Relaxed surfaces of Zr2RuGa3 (Cm)

Miller indices refer to the conventional cell with roughly a = 9.9 Å, b = 4.1 Å, c = 6.7 Å, beta = 131.1°. A slab's termination, or an adsorbate's site, needn't be the most stable one. Unless it was free, the lattice is the bulk crystal's, which may come from another functional.

A (20-1) slab (9 Ga, 3 Ru and 6 Zr atoms), relaxed in r2SCAN with the first 6 atoms held:
18
Lattice="4.2007 0 0 -2.1003 5.0107 0 0 0 27.8774" pbc="T T F"
Zr 0 3.02 12.455
Ga 2.1 5.008 12.715
Ga 2.1 1.233 13.281
Ru 2.1 3.275 14.692
Zr 0 1.496 15.401
Ga 0 4.392 15.422
Ga 0 4.408 7.529
Zr 2.1 2.516 7.856
Ga 0 0.436 8.32
Ru 0 2.594 9.595
Zr 2.1 0.764 10.455
Ga 2.1 3.663 10.538
Zr 2.1 3.69 17.384
Ga 2.1 0.649 17.74
Ga 0 1.977 18.202
Ru 0 3.951 19.746
Zr 2.1 2.216 20.233
Ga 0 0.119 20.457

A (11-2) slab (15 Ga, 5 Ru and 10 Zr atoms), relaxed in r2SCAN with the first 8 atoms held:
30
Lattice="5.4274 0 0 1.7933 7.8482 0 0 0 25.7978" pbc="T T F"
Ga 1.199 0.898 10.952
Ru 2.918 4.086 12.397
Zr 4.149 6.628 12.726
Ga 5.137 0.341 12.883
Zr 5.457 3.223 13.025
Ga 2.915 1.688 13.059
Ga 1.366 5.745 13.4
Ru 1.292 1.085 14.846
Ga 2.647 3.971 7.761
Ga 2.775 6.44 7.831
Zr 5.442 5.358 7.925
Ga 4.613 0.309 8.138
Zr 1.874 1.309 8.163
Ru 4.821 2.86 8.443
Ru 4.567 7.113 9.725
Ga 1.348 3.392 10.238
Zr 3.92 1.854 10.507
Ga 4.403 4.673 10.455
Zr 1.594 6.273 10.59
Zr 2.535 3.601 15.147
Ga 5.298 5.189 15.329
Ga 3.029 6.511 15.435
Zr 3.833 0.262 15.453
Ga 5.141 2.749 15.893
Ru 1.478 5.975 17.29
Zr 0.862 0.573 17.565
Zr 3.971 5.123 17.817
Ga 3.561 2.184 17.883
Ga 1.329 3.608 17.994
Ga 5.315 7.54 18.333

A (001) slab (9 Ga, 3 Ru and 6 Zr atoms), relaxed in r2SCAN with the first 8 atoms held:
18
Lattice="4.2007 0 0 -2.1003 5.0045 0 0 0 28.8972" pbc="T T F"
Ga 0 1.448 11.474
Ga 2.1 4.043 12.462
Zr 2.1 0.914 13.406
Ru 0 3.164 13.466
Ga 0 1.482 15.292
Zr 2.1 3.618 15.327
Ga 2.1 0.749 16.436
Ga 0 3.343 17.423
Ga 0 4.612 7.419
Zr 0 1.456 8.455
Ru 2.1 3.898 8.482
Ga 2.1 2.156 10.288
Zr 0 4.306 10.341
Zr 0 0.278 18.363
Ru 2.1 2.435 18.511
Zr 0 2.852 20.228
Ga 2.1 0.697 20.371
Ga 2.1 4.472 21.177

A (010) slab (15 Ga, 5 Ru and 10 Zr atoms), relaxed in r2SCAN:
30
Lattice="6.5688 0 0 0.0094 7.5601 0 0 0 23.4013" pbc="T T F"
Ga 2.41 5.928 7.193
Ga 5.942 2.406 7.302
Ga 4.443 4.478 7.539
Zr 3.229 1.177 7.695
Ru 1.699 3.443 7.695
Zr 6.333 7.158 7.846
Ru 4.491 6.423 9.316
Ga 1.129 1.609 9.501
Zr 0.007 4.406 9.606
Ga 1.939 6.693 9.578
Ga 5.05 1.394 9.67
Zr 3.162 3.602 9.862
Zr 3.216 0.655 11.701
Ru 1.377 2.818 11.701
Ga 5.348 2.828 11.701
Ga 1.757 5.349 11.701
Ga 4.688 5.466 11.701
Zr 6.55 7.555 11.701
Zr 3.162 3.602 13.539
Ga 5.05 1.394 13.731
Zr 0.007 4.406 13.795
Ga 1.939 6.693 13.823
Ga 1.129 1.609 13.901
Ru 4.491 6.423 14.086
Zr 6.333 7.158 15.555
Zr 3.229 1.177 15.707
Ru 1.699 3.443 15.706
Ga 4.443 4.478 15.863
Ga 5.942 2.406 16.099
Ga 2.41 5.928 16.208

A (31-2) slab (15 Ga, 5 Ru and 10 Zr atoms), relaxed in r2SCAN with the first 8 atoms held:
30
Lattice="5.4331 0 0 -1.7914 7.8446 0 0 0 26.2111" pbc="T T F"
Ga -0.333 5.12 11.369
Ga 1.047 2.093 12.395
Ga 3.149 5.894 12.73
Zr 0.689 7.382 12.877
Zr 3.719 2.974 13.086
Ru 1.266 4.391 13.325
Ga 5.268 0.279 13.817
Ga -0.577 5.097 14.842
Ga 2.715 3.847 7.615
Ga -0.645 7.645 7.742
Zr 3.759 1.074 8.144
Ga 1.011 2.211 8.447
Zr -0.218 4.937 8.369
Ru 2.821 6.223 8.424
Ga 1.003 6.904 10.025
Ga -0.621 2.794 10.333
Ru 2.645 1.51 10.463
Zr 2.263 4.289 10.51
Zr 3.653 7.79 10.646
Ga 3.202 1.093 15.108
Zr 2.1 6.016 15.412
Zr 0.563 2.467 15.474
Ru -0.352 7.373 15.931
Ga 3.22 3.437 15.987
Ga 4.963 0.251 17.47
Zr -1.061 5.397 17.743
Zr 2.239 1.235 17.846
Ru -0.475 2.726 17.758
Ga 1.697 4.033 18.112
Ga 1.424 6.508 18.32
